Relaxed structures from a DFT study of these cases:
- an O vacancy with added F near the interface of amorphous Al2O3 on amorphous In3GaZn2O8
- an O vacancy near the interface of amorphous Al2O3 on amorphous In3GaZn2O8

They can include metastable forms and reference structures, such as a clean host or a free molecule. Learned potentials proposed many of the starting structures, and made any amorphous part.

A periodic cell (Al52Ga10In30O158Zn20), relaxed in r2SCAN:
270
Lattice="11 0 0 0 11 0 0 0 26.1985" pbc="T T T"
O 0.305 10.076 0.2
O 7.512 9.468 0.254
In 8.251 3.507 0.356
In 2.536 3.783 0.619
O 5.552 7.164 0.643
Zn 3.544 0.372 0.746
Zn 6.875 0.228 0.791
O 9.198 5.184 1.015
Ga 5.729 5.271 1.047
In 3.468 7.468 1.088
In 9.372 9.11 1.082
O 5.947 3.196 1.159
O 1.309 7.741 1.151
O 3.847 5.233 1.42
In 0.066 6.045 1.386
Zn 0.043 2.453 1.594
O 9.175 2.255 1.715
O 3.262 9.707 1.728
O 3.292 2.064 1.9
Zn 1.325 9.714 1.935
O 1.022 4.02 2.249
O 9.441 7.496 2.428
O 5.859 0.117 2.457
O 0.866 0.821 2.553
O 8.863 10.515 2.597
Zn 8.45 5.723 2.72
In 5.326 2.132 2.814
O 6.51 5.64 2.783
O 3.955 7.302 3.15
Ga 2.352 1.553 3.449
Zn 4.165 5.225 3.413
Ga 10.344 0.121 3.496
Zn 8.883 2.748 3.536
In 4.323 9.502 3.531
O 0.595 6.55 3.623
O 0.258 9.464 3.629
O 7.164 1.992 3.953
O 9.453 4.526 4.03
Ga 10.21 7.757 4.132
O 4.72 3.553 4.239
O 6.168 8.96 4.249
In 7.3 10.722 4.168
O 3.609 0.435 4.272
In 0.671 4.484 4.305
Zn 2.347 7.162 4.285
O 10.022 1.5 4.622
In 6.454 6.923 4.589
O 1.788 2.612 4.847
O 2.691 5.329 4.83
O 8.568 7.159 5.053
O 3.015 8.764 5.208
Zn 1.229 9.502 5.346
O 8.847 10.166 5.632
In 6.37 2.906 5.657
O 6.884 5.018 5.703
O 10.885 8.133 5.908
O 6.431 0.537 6.043
Zn 4.377 0.529 6.051
In 3.21 3.865 6.119
In 8.998 5.029 6.077
O 0.147 4.873 6.313
O 5.247 6.993 6.327
In 9.139 1.05 6.507
Zn 1.214 1.598 6.453
O 4.579 2.392 6.647
O 8.177 2.993 6.808
O 1.292 10.685 6.821
In 8.91 8.438 6.904
Zn 0.455 6.607 7.049
In 3.964 8.338 7.12
Zn 5.915 5.504 7.339
O 10.662 1.952 7.469
O 4.361 10.37 7.646
O 2.167 2.853 7.685
O 9.417 6.457 7.675
O 1.883 7.814 7.821
O 4.242 4.736 8.114
O 7.241 8.807 8.132
In 6.492 10.823 8.071
Ga 0.985 9.505 8.165
O 8.415 0.626 8.498
In 4.019 2.607 8.724
O 10.24 9.184 8.737
In 7.855 2.826 8.927
O 5.984 1.803 8.978
In 0.408 2.991 9.022
O 6.917 4.857 8.951
Zn 8.718 5.652 9.28
O 4.434 8.126 9.294
O 9.573 3.923 9.778
Zn 2.453 7.627 9.756
O 1.869 9.717 9.79
In 4.002 10.192 9.902
O 3.282 1.16 10.071
In 4.969 5.205 10.056
In 6.643 8.278 10.09
In 9.258 0.189 10.349
O 1.916 3.632 10.323
Ga 10.201 8.133 10.288
O 6.109 10.339 10.253
O 10.896 1.405 10.397
O 0.624 7.003 10.417
O 8.586 7.232 10.467
Zn 1.495 0.428 10.667
O 4.65 3.314 10.834
Zn 6.021 1.682 10.98
O 8.017 1.837 10.969
O 3.279 6.298 11.004
O 6.096 6.492 11.209
In 1.444 5.345 11.369
Ga 3.05 2.648 11.581
O 9.96 9.541 11.55
In 9.397 3.081 11.997
O 3.685 9.499 12.01
Zn 7.946 6.34 12.184
O 2.064 1.258 12.349
In 4.542 7.48 12.298
O 0.034 4.322 12.502
O 6.267 8.662 12.579
O 5.192 1.28 12.678
O 8.102 4.546 12.758
Zn 5.42 10.388 12.841
O 2.705 4.025 12.952
O 9.989 1.371 13.226
Ga 9.945 8.889 13.332
O 8.653 7.586 13.49
Ga 0.773 1.188 13.622
In 2.394 9.254 13.632
O 0.582 8.054 13.708
Al 1.115 4.025 13.835
O 3.437 7.417 13.991
Ga 5.837 2.086 14.188
O 5.699 3.937 14.208
O 7.653 2.339 14.399
Al 7.611 4.176 14.441
Zn 3.921 4.601 14.351
O 1.18 10.681 14.526
In 7.095 8.502 14.574
O 6.269 10.433 14.656
O 0.975 2.601 14.753
O 1.314 5.389 14.821
O 9.409 9.892 14.812
Al 0.708 6.987 15.143
In 9.106 1.08 15.215
O 7.226 5.767 15.384
O 9.211 4.28 15.455
O 3.118 9.4 15.643
O 5.191 1.598 15.898
O 3.992 5.796 15.914
O 10.121 7.19 15.922
Al 3.637 7.659 15.902
O 5.579 7.714 15.928
Al 8.877 5.914 16.12
Al 6.07 0.075 16.268
O 2.937 3.523 16.253
Al 9.71 8.938 16.332
Al 1.808 10.436 16.252
Al 5.713 5.881 16.425
O 1.909 7.112 16.401
Al 2.21 5.215 16.545
Al 1.171 2.576 16.575
O 8.018 8.495 16.629
O 10.343 1.965 16.718
O 7.757 0.387 16.762
O 2.044 1.065 16.815
Al 4.453 2.888 16.939
O 0.255 9.667 16.921
O 0.539 4.259 17.071
Al 9.685 3.598 17.207
O 5.666 4.194 17.219
O 5.442 9.878 17.399
Al 6.475 8.303 17.499
O 7.952 2.873 17.787
O 8.81 5.207 17.754
O 3.891 7.759 17.886
O 6.533 6.45 17.98
Al 7.176 4.416 18.158
O 2.546 10.208 18.186
Al 7.859 1.222 18.319
O 2.456 5.297 18.337
O 4.151 2.011 18.422
Al 4.061 9.408 18.376
Al 2.494 1.09 18.668
O 1.377 2.53 18.699
Al 0.779 9.593 18.659
Al 2.64 6.947 18.855
Al 1.013 4.362 18.976
O 10.135 3.474 19.123
O 6.42 0.624 19.18
O 1.278 8 19.185
O 10.081 9.087 19.245
O 9.263 0.861 19.338
O 6.769 8.587 19.256
O 10.99 5.762 19.44
O 0.74 0.192 19.512
Al 10.813 1.848 19.456
Al 7.144 6.842 19.694
Al 9.361 5.038 19.842
Al 5.007 1.567 19.946
O 7.374 4.74 19.897
Al 10.593 7.436 19.902
O 8.85 6.82 20.035
O 4.474 9.392 20.156
Al 9.405 10.343 20.246
Al 6.322 10.03 20.304
O 3.286 0.886 20.373
O 3.373 6.785 20.477
O 1.802 4.282 20.817
O 5.872 6.44 20.89
O 5.808 2.864 20.957
O 7.911 10.232 21.09
O 0.39 1.9 21.21
Al 6.058 4.675 21.305
Al 4.742 7.791 21.269
Al 0.893 0.193 21.404
O 5.495 0.399 21.396
O 2.024 9.839 21.548
Al 3.732 10.512 21.48
O 9.736 4.658 21.58
Al 2.867 5.497 21.558
O 0.052 7.464 21.621
O 10.359 10.402 21.71
Al 1.318 3.098 22.023
O 6.082 8.822 21.988
O 4.288 4.612 22.195
Al 6.412 1.725 22.272
Al 1.626 8.146 22.363
Al 0.02 5.759 22.465
O 3.547 8.24 22.574
O 8.088 2.264 22.658
O 1.804 6.289 22.726
Al 7.492 9.571 22.666
O 7.109 4.841 22.822
Al 8.734 4.042 22.907
O 2.703 2.415 22.975
O 0.569 4.034 23.27
O 3.908 10.909 23.302
O 0.933 0.423 23.426
Al 10.402 10.006 23.41
Al 4.069 3.422 23.493
O 8.924 8.903 23.475
O 6.98 0.079 23.598
O 5.517 2.401 23.682
O 9.811 5.895 23.781
Al 2.571 0.868 23.858
O 0.686 8.802 23.854
O 4.946 6.423 24.139
Al 8.419 1.431 24.226
Al 6.5 5.749 24.231
Al 4.079 7.892 24.198
Al 5.343 10.793 24.347
Al 9.206 7.379 24.413
O 9.754 0.31 24.559
O 9.263 3.37 24.557
O 7.505 7.104 24.836
O 5.318 9.088 24.821
Al 10.994 3.88 24.904
Al 0.449 0.627 25.34
O 3.95 3.404 25.285
O 2.76 8.045 25.343
O 2.273 0.655 25.544
Al 5.629 2.602 25.588
O 6.547 4.591 25.577
Al 0.964 8.413 25.612
O 7.398 1.78 25.654
O 5.129 0.765 25.829
O 0.366 2.355 25.831
O 10.209 7.763 25.817
Al 6.496 8.201 25.815
O 0.963 4.962 25.931
